Relaxed point defects in NbSe2Cl2 (C2/m)

Each is one defect in a periodic cell, named by the atoms that it adds and removes. Nearby atoms may have rearranged, and its site needn't be the most stable one. Unless it was free, the lattice is the bulk crystal's, which may come from another functional.

One interstitial H atom (Cl20HNb10Se20, charge +1), loosely relaxed in r2SCAN+rVV10:
51
Lattice="8.9997 0 -6.3568 6.8813 -5.7032 6.5277 -6.8813 -5.7032 -6.5277" pbc="T T T"
Se 2.037 -5.811 -10.648
Se 5.842 -5.792 -8.65
Se -0.666 -5.691 -8.663
Cl 4.605 -9.018 -7.915
Se 3.887 -5.74 -7.466
Se -2.527 -5.688 -7.346
Nb -0.542 -7.164 -6.471
Nb 5.833 -4.282 -6.487
Nb -0.538 -4.216 -6.474
Nb 5.796 -7.22 -6.439
Nb 8.908 -10.015 -6.29
Nb 8.983 -1.535 -6.331
Se 1.44 -5.689 -5.588
Se -5.003 -5.723 -5.469
Se 7.732 -5.742 -5.453
Cl 3.835 -3.298 -5.16
Cl 0.678 -2.39 -5.059
Cl 0.678 -8.985 -5.024
Cl 3.818 -8.118 -5.037
Cl 6.973 -2.469 -4.983
Cl 6.977 -9.037 -4.931
Cl 10.198 -3.315 -4.852
Cl 10.212 -8.061 -4.583
Se -0.428 -5.684 -4.28
Se 5.779 -5.707 -4.27
H 10.767 -8.324 -3.305
Se 9.4 -5.635 -2.173
Se 3.086 -5.728 -2.092
Cl 11.457 -8.135 -1.566
Cl -1.177 -3.345 -1.486
Cl 8.287 -8.99 -1.436
Cl -1.198 -8.18 -1.428
Cl 5.125 -8.093 -1.369
Cl 5.119 -3.275 -1.402
Cl 1.977 -2.412 -1.368
Cl 8.292 -2.387 -1.396
Cl 1.934 -8.988 -1.186
Se 7.513 -5.682 -0.9
Se 13.926 -5.782 -0.808
Se 1.234 -5.712 -0.758
Nb 9.473 -7.166 -0.008
Nb 9.487 -4.213 0.038
Nb 3.266 -7.14 0.113
Nb 3.202 -4.196 0.074
Se 11.461 -5.706 0.898
Se 5.204 -5.631 0.987
Cl 4.4 -8.956 1.549
Cl 4.379 -2.37 1.509
Se 9.591 -5.734 2.204
Se 3.332 -5.619 2.286
Se 6.893 -5.725 4.385

One interstitial H atom (Cl20HNb10Se20, charge -1), loosely relaxed in r2SCAN+rVV10:
51
Lattice="8.9997 0 -6.3568 6.8813 -5.7032 6.5277 -6.8813 -5.7032 -6.5277" pbc="T T T"
Se 2.178 -5.71 -10.75
Se -0.578 -5.716 -8.68
Se 5.782 -5.717 -8.617
Cl 4.616 -9.01 -7.87
Cl 4.613 -2.42 -7.868
Se -2.479 -5.717 -7.421
Se 3.87 -5.718 -7.374
Nb -0.519 -7.186 -6.484
Nb -0.521 -4.242 -6.485
Nb 5.822 -7.195 -6.427
Nb 5.819 -4.233 -6.429
Se -4.91 -5.711 -5.639
Se 1.446 -5.712 -5.558
Se 7.782 -5.709 -5.482
Cl 0.677 -8.958 -5.006
Cl 7.029 -9.019 -4.986
Cl 3.847 -8.117 -5.006
Cl 3.847 -3.309 -5.009
Cl 10.223 -3.25 -4.951
Cl 0.676 -2.47 -5.003
Cl 7.024 -2.405 -4.983
Cl 10.225 -8.175 -4.946
Se -0.448 -5.711 -4.289
Se 5.867 -5.712 -4.24
H 10.549 -5.704 -3.896
Se 3.189 -5.722 -2.163
Se 9.422 -5.718 -2.089
Cl 1.998 -9.007 -1.462
Cl -1.191 -8.112 -1.496
Cl -1.191 -3.319 -1.497
Cl 5.17 -3.242 -1.45
Cl 1.999 -2.424 -1.461
Cl 8.319 -9.017 -1.394
Cl 5.167 -8.188 -1.443
Cl 8.319 -2.414 -1.392
Se 1.297 -5.715 -0.878
Se 7.396 -5.718 -0.793
Se 13.934 -5.717 -0.819
Nb 0.022 -9.944 -0.059
Nb 0.023 -1.486 -0.055
Nb 3.276 -7.166 0.04
Nb 3.28 -4.265 0.034
Nb 9.453 -7.174 0.067
Nb 9.452 -4.255 0.065
Se 5.322 -5.712 0.834
Se 11.418 -5.711 1.007
Cl 4.411 -9.021 1.483
Cl 4.411 -2.407 1.484
Se 3.069 -5.709 2.244
Se 9.51 -5.711 2.266
Se 6.836 -5.719 4.276

One interstitial H atom (Cl20HNb10Se20, atomic moments summing to 0.9 μB), loosely relaxed in r2SCAN+rVV10:
51
Lattice="8.9997 0 -6.3568 6.8813 -5.7032 6.5277 -6.8813 -5.7032 -6.5277" pbc="T T T"
Se 2.164 -5.711 -10.752
Se -0.571 -5.718 -8.676
Se 5.785 -5.717 -8.613
Cl 4.62 -9.009 -7.879
Cl 4.618 -2.422 -7.877
Se -2.463 -5.717 -7.406
Se 3.871 -5.717 -7.374
Nb -0.497 -7.187 -6.483
Nb -0.498 -4.243 -6.484
Nb 5.818 -7.2 -6.427
Nb 5.815 -4.228 -6.429
Se -4.929 -5.712 -5.644
Se 1.459 -5.713 -5.545
Se 7.768 -5.71 -5.473
Cl 0.663 -8.978 -5.01
Cl 7.022 -9.023 -4.987
Cl 3.841 -8.122 -5.007
Cl 3.841 -3.306 -5.009
Cl 0.662 -2.452 -5.006
Cl 7.021 -2.402 -4.985
Cl 10.22 -8.181 -4.924
Cl 10.222 -3.244 -4.93
Se -0.444 -5.712 -4.286
Se 5.846 -5.711 -4.243
H 10.541 -5.706 -3.992
Se 3.182 -5.721 -2.121
Se 9.446 -5.719 -2.095
Cl -1.176 -8.105 -1.495
Cl -1.175 -3.325 -1.497
Cl 2.014 -8.995 -1.444
Cl 8.325 -9.02 -1.393
Cl 5.163 -8.186 -1.431
Cl 5.166 -3.245 -1.434
Cl 2.015 -2.434 -1.445
Cl 8.326 -2.412 -1.392
Se 1.304 -5.714 -0.817
Se 7.438 -5.718 -0.842
Se 13.929 -5.716 -0.836
Nb 0 -9.94 -0.055
Nb 0.002 -1.488 -0.053
Nb 3.264 -7.239 0.061
Nb 9.47 -7.182 0.066
Nb 3.264 -4.188 0.054
Nb 9.469 -4.247 0.062
Se 5.278 -5.714 0.767
Se 11.432 -5.712 0.993
Cl 4.391 -9.024 1.484
Cl 4.391 -2.405 1.485
Se 3.057 -5.707 2.235
Se 9.53 -5.711 2.258
Se 6.846 -5.717 4.277
